Relaxed structures: F-43m AlSb(110) on Fm-3m CsF(110)

1 cell of AlSb(110) on 1 of CsF(110), with [1-10] along [1-10]; the film is strained by −3.5% and −3.5% in the plane and +2.6% along its normal. The learned potential PET-MAD placed the film on the substrate, for up to three pairs of terminations. DFT then relaxed up to 6 Å on each side of the interface, with the rest of the substrate held and the rest of the film rigid, and the same atoms of each slab alone.

The interface (11 Al, 9 Cs, 9 F and 11 Sb atoms), relaxed in r2SCAN+rVV10:
40
Lattice="4.2077 0 0 0 5.9507 0 0 0 56" pbc="T T F"
Cs 4.206 0.001 7.056
F 0.012 2.971 7.256
F 2.097 0.006 9.023
Cs 2.116 2.983 9.173
Cs 4.195 0 11.265
F 0.003 2.975 11.322
F 2.104 0 13.4
Cs 2.104 2.975 13.4
Cs 0 0 15.504
F 0 2.975 15.504
F 2.104 0 17.608
Cs 2.104 2.975 17.608
Cs 4.202 0.013 19.661
F 4.199 2.992 19.932
F 2.093 0.063 21.616
Cs 2.093 3.01 22.078
Cs 4.192 0.034 23.651
F 4.187 3.451 24.633
Sb 2.084 1.285 26.239
Al 4.187 2.817 26.312
Al 2.082 0.005 28.524
Sb 4.186 4.398 28.453
Sb 2.08 1.427 30.748
Al 4.184 2.98 30.711
Sb 4.183 4.393 32.964
Al 2.082 5.943 32.965
Sb 2.079 1.417 35.2
Al 4.186 2.968 35.2
Sb 4.183 4.393 37.435
Al 2.082 5.943 37.436
Sb 2.079 1.417 39.671
Al 4.186 2.968 39.671
Sb 4.183 4.393 41.906
Al 2.082 5.943 41.907
Al 4.186 2.942 44.101
Sb 2.082 1.387 44.169
Sb 4.186 4.4 46.304
Al 2.083 0.023 46.489
Al 4.181 2.445 48.042
Sb 2.077 1.177 48.902

The strained slab of F-43m AlSb(110) alone (11 Al and 11 Sb atoms), relaxed in r2SCAN+rVV10:
22
Lattice="4.2077 0 0 0 5.9507 0 0 0 36" pbc="T T F"
Sb 2.072 1.176 6.514
Al 4.176 2.463 7.361
Al 2.073 0.028 8.939
Sb 4.177 4.407 9.116
Sb 2.073 1.387 11.256
Al 4.177 2.948 11.33
Sb 4.175 4.396 13.529
Al 2.074 5.947 13.529
Sb 2.071 1.421 15.764
Al 4.178 2.972 15.765
Sb 4.175 4.396 18
Al 2.074 5.947 18
Sb 2.071 1.421 20.235
Al 4.178 2.972 20.235
Sb 4.175 4.396 22.47
Al 2.074 5.947 22.471
Sb 2.074 1.391 24.734
Al 4.178 2.946 24.665
Sb 4.179 4.404 26.868
Al 2.076 0.027 27.053
Al 4.173 2.449 28.606
Sb 2.069 1.181 29.466
